Relaxed structures: Pnma P2O5(100) on Fd-3m Ge(110)

2 cells of P2O5(100) on 3 of Ge(110), with [001] along [1-1-2]; the film is strained by +0.2% and −2.3% in the plane and +0.6% along its normal. The learned potential PET-MAD placed the film on the substrate, for up to three pairs of terminations. DFT then relaxed up to 6 Å on each side of the interface, with the rest of the substrate held and the rest of the film rigid, and the same atoms of each slab alone.

The interface (66 Ge, 6 H, 80 O and 32 P atoms), relaxed in r2SCAN+rVV10:
184
Lattice="4.0008 5.658 0 -8.0016 5.658 0 0 0 56" pbc="T T F"
H 0.011 1.942 7.007
H -6 5.136 7.003
H -1.999 5.136 7.003
H 2.002 5.136 7.003
H -3.99 7.6 7.007
H 0.011 7.6 7.007
Ge -3.997 2.852 8.249
Ge 0.004 2.852 8.249
Ge -1.997 4.229 8.249
Ge 2.004 4.229 8.249
Ge -3.997 8.509 8.249
Ge -1.997 9.887 8.249
Ge 0.004 1.418 10.22
Ge -5.998 5.659 10.22
Ge -1.997 5.659 10.22
Ge 2.004 5.659 10.22
Ge -3.997 7.076 10.22
Ge 0.004 7.076 10.22
Ge -3.999 2.829 12.223
Ge 0.002 2.829 12.223
Ge -5.999 4.246 12.222
Ge -1.998 4.246 12.222
Ge 2.003 4.246 12.222
Ge -3.999 8.487 12.223
Ge 0 1.415 14.223
Ge -6.001 5.658 14.223
Ge -2 5.658 14.223
Ge 2 5.658 14.223
Ge -4.001 7.072 14.223
Ge 0 7.072 14.223
Ge -4.001 2.829 16.223
Ge 0 2.829 16.223
Ge -6.001 4.244 16.223
Ge -2 4.244 16.223
Ge 2 4.244 16.223
Ge -4.001 8.487 16.223
Ge 0 1.415 18.224
Ge -6.001 5.658 18.224
Ge -2 5.658 18.224
Ge 2 5.658 18.224
Ge -4.001 7.072 18.224
Ge 0 7.072 18.224
Ge -4.001 2.829 20.224
Ge 0 2.829 20.224
Ge -6.001 4.244 20.224
Ge -2 4.244 20.224
Ge 2 4.244 20.224
Ge -4.001 8.487 20.224
Ge 0 1.415 22.225
Ge -6.001 5.658 22.225
Ge -2 5.658 22.225
Ge 2 5.658 22.225
Ge -4.001 7.072 22.225
Ge 0 7.072 22.225
Ge 0.006 2.842 24.217
Ge -5.983 4.234 24.216
Ge -1.991 4.243 24.216
Ge 2.019 4.257 24.238
Ge -3.992 8.481 24.235
Ge 0.016 8.457 24.243
Ge -6.017 5.804 26.15
Ge 0.008 6.96 26.237
Ge -3.906 7.093 26.248
Ge 0.014 1.567 26.288
Ge -2.027 5.53 26.289
Ge 2.091 5.671 26.274
Ge -2.142 9.642 27.716
Ge -3.84 3.207 27.786
Ge 2.023 3.797 27.84
Ge -0.033 2.682 28.518
Ge -1.872 4.467 28.549
Ge -3.965 8.178 28.541
O 2.994 5.282 30.047
O -0.627 7.865 30.047
P 3.548 5.778 31.282
P -0.35 8.529 31.303
O -4.881 4.358 31.44
O -6.871 5.762 31.425
O -2.819 3.023 31.634
O -0.808 1.61 31.653
O 1.615 3.038 31.785
O -2.304 5.785 31.803
P -5.84 5.126 32.447
P -1.807 2.331 32.629
O 3.098 5.006 32.606
O -0.932 7.841 32.605
O -4.957 6.375 32.842
P 2.179 3.759 32.901
P -1.807 6.559 32.913
O -0.935 3.575 33.015
O -2.387 10.002 33.532
O 1.606 7.18 33.672
O 1.167 4.428 33.921
O -0.831 5.837 33.929
O -2.876 7.214 33.875
O -4.858 8.616 33.864
P -4.426 7.13 34.124
P -0.368 4.369 34.239
O 0.602 1.504 34.452
O -3.376 4.32 34.454
O -4.763 6.65 35.456
O -0.68 3.92 35.588
P 0.306 1.078 35.811
P -3.695 3.906 35.811
O -1.231 1.035 36.132
O -5.231 3.864 36.132
O -3.245 2.445 36.162
O -7.246 5.274 36.162
O 2.331 3.912 36.334
O -1.67 6.741 36.334
O 0.873 1.893 37.02
O -3.128 4.722 37.02
P -2.235 1.72 37.128
P -6.236 4.549 37.128
P 1.761 3.129 37.399
P -2.24 5.958 37.399
O 0.88 6.14 37.506
O -3.121 8.969 37.506
O -1.664 2.496 38.199
O -5.665 5.325 38.199
O 0.755 3.857 38.369
O -1.229 5.27 38.387
O -3.245 6.686 38.369
O -5.229 8.099 38.387
P 0.303 5.315 38.701
P -3.698 8.144 38.701
O 3.285 5.283 39.008
O -0.716 8.112 39.008
O 0.606 5.726 40.065
O -3.395 8.555 40.065
P 3.594 5.688 40.372
P -0.407 8.517 40.372
O -0.852 1.488 40.71
O -2.877 2.898 40.686
O -4.853 4.317 40.71
O -6.878 5.727 40.686
O 1.562 2.849 40.876
O -2.439 5.678 40.876
O 3.012 4.864 41.566
O -0.989 7.693 41.566
P -1.864 2.214 41.675
P -5.865 5.043 41.675
P 2.13 3.626 41.947
P -1.871 6.455 41.947
O -0.981 3.452 42.056
O -4.982 6.281 42.056
O 1.566 7.086 42.738
O -2.435 9.915 42.738
O 1.124 4.307 42.944
O -0.858 5.73 42.911
O -2.876 7.136 42.944
O -4.859 8.559 42.911
P -0.411 4.268 43.262
P -4.412 7.096 43.262
O 0.584 1.439 43.588
O -3.416 4.268 43.588
O -0.722 3.849 44.62
O -4.723 6.678 44.62
P 0.262 0.979 44.93
P -3.739 3.808 44.93
O -1.279 0.91 45.22
O -3.286 2.334 45.221
O -5.28 3.739 45.22
O -7.287 5.163 45.221
O 2.26 3.803 45.514
O -1.741 6.632 45.514
O 0.808 1.76 46.178
O -3.193 4.589 46.178
P 1.681 7.227 46.214
P -2.32 10.056 46.214
O 0.787 5.965 46.523
O -3.214 8.794 46.523
P 1.693 3 46.573
P -2.308 5.829 46.573
O -1.793 2.312 47.332
O -5.794 5.141 47.332
O 0.722 3.737 47.58
O -1.29 5.145 47.569
O -3.278 6.566 47.58
O -5.291 7.974 47.569
P 0.271 5.236 47.839
P -3.73 8.065 47.839
O 0.645 5.784 49.114
O -3.356 8.613 49.114

The strained slab of Pnma P2O5(100) alone (80 O and 32 P atoms), relaxed in r2SCAN+rVV10:
112
Lattice="4.0008 5.658 0 -8.0016 5.658 0 0 0 33.6" pbc="T T F"
O 3.261 5.234 7.232
O -0.745 8.065 7.232
P 3.642 5.785 8.502
P -0.358 8.614 8.502
O -4.812 4.455 8.749
O -0.803 1.627 8.769
O -2.8 3.047 8.776
O -6.798 5.869 8.756
O 1.704 3.047 9.016
O -2.292 5.873 9.015
P -1.778 2.365 9.769
O 3.123 5.056 9.819
P -5.78 5.192 9.756
O -0.873 7.882 9.819
P 2.234 3.791 10.132
P -1.766 6.619 10.132
O -0.894 3.605 10.17
O -4.897 6.432 10.161
O 1.661 7.228 10.837
O -2.343 10.052 10.818
O 1.193 4.446 11.129
O -0.797 5.855 11.123
O -2.812 7.27 11.124
O -4.801 8.678 11.119
P -0.348 4.381 11.421
P -4.353 7.203 11.416
O 0.632 1.521 11.715
O -3.366 4.349 11.715
O -0.669 3.923 12.764
O -4.678 6.74 12.757
P 0.328 1.101 13.074
P -3.672 3.93 13.074
O -1.208 1.058 13.393
O -3.223 2.469 13.424
O -5.209 3.887 13.393
O -7.224 5.297 13.424
O 2.354 3.936 13.595
O -1.647 6.764 13.595
O 0.896 1.916 14.282
O -3.105 4.745 14.282
P -2.213 1.743 14.39
P -6.213 4.572 14.39
P 1.783 3.152 14.661
P -2.217 5.981 14.661
O 0.902 6.164 14.768
O -3.098 8.993 14.768
O -1.642 2.519 15.461
O -5.642 5.348 15.461
O 0.778 3.881 15.631
O -1.206 5.294 15.649
O -3.223 6.71 15.631
O -5.207 8.123 15.649
P 0.326 5.339 15.963
P -3.675 8.168 15.963
O 3.307 5.306 16.27
O -0.693 8.135 16.27
O 0.629 5.75 17.326
O -3.372 8.579 17.326
P 3.616 5.711 17.634
P -0.384 8.54 17.634
O -2.854 2.921 17.948
O -6.855 5.75 17.948
O -0.829 1.512 17.972
O -4.83 4.341 17.972
O 1.585 2.872 18.138
O -2.416 5.701 18.138
O 3.035 4.888 18.828
O -0.966 7.717 18.828
P -1.841 2.237 18.937
P -5.842 5.066 18.937
P 2.153 3.649 19.209
P -1.848 6.478 19.209
O -0.958 3.475 19.317
O -4.959 6.304 19.317
O 1.588 7.109 20
O -2.413 9.938 20
O 1.147 4.33 20.206
O -0.835 5.753 20.173
O -2.854 7.159 20.206
O -4.836 8.582 20.173
P -0.389 4.291 20.524
P -4.389 7.12 20.524
O 0.607 1.462 20.85
O -3.394 4.291 20.85
O -0.699 3.872 21.882
O -4.7 6.701 21.882
P 0.285 1.002 22.192
P -3.716 3.831 22.192
O -1.256 0.933 22.482
O -3.263 2.357 22.482
O -5.257 3.762 22.482
O -7.264 5.186 22.482
O 2.282 3.826 22.776
O -1.718 6.655 22.776
O 0.831 1.784 23.44
O -3.17 4.613 23.44
P 1.703 7.25 23.476
P -2.297 10.079 23.476
P 1.716 3.023 23.835
P -2.285 5.852 23.835
O 0.81 5.988 23.785
O -3.191 8.817 23.785
O -1.77 2.336 24.594
O -5.771 5.165 24.594
O 0.745 3.76 24.841
O -1.267 5.168 24.831
O -3.256 6.589 24.841
O -5.268 7.997 24.831
P 0.294 5.259 25.101
P -3.707 8.088 25.101
O 0.668 5.807 26.376
O -3.333 8.636 26.376
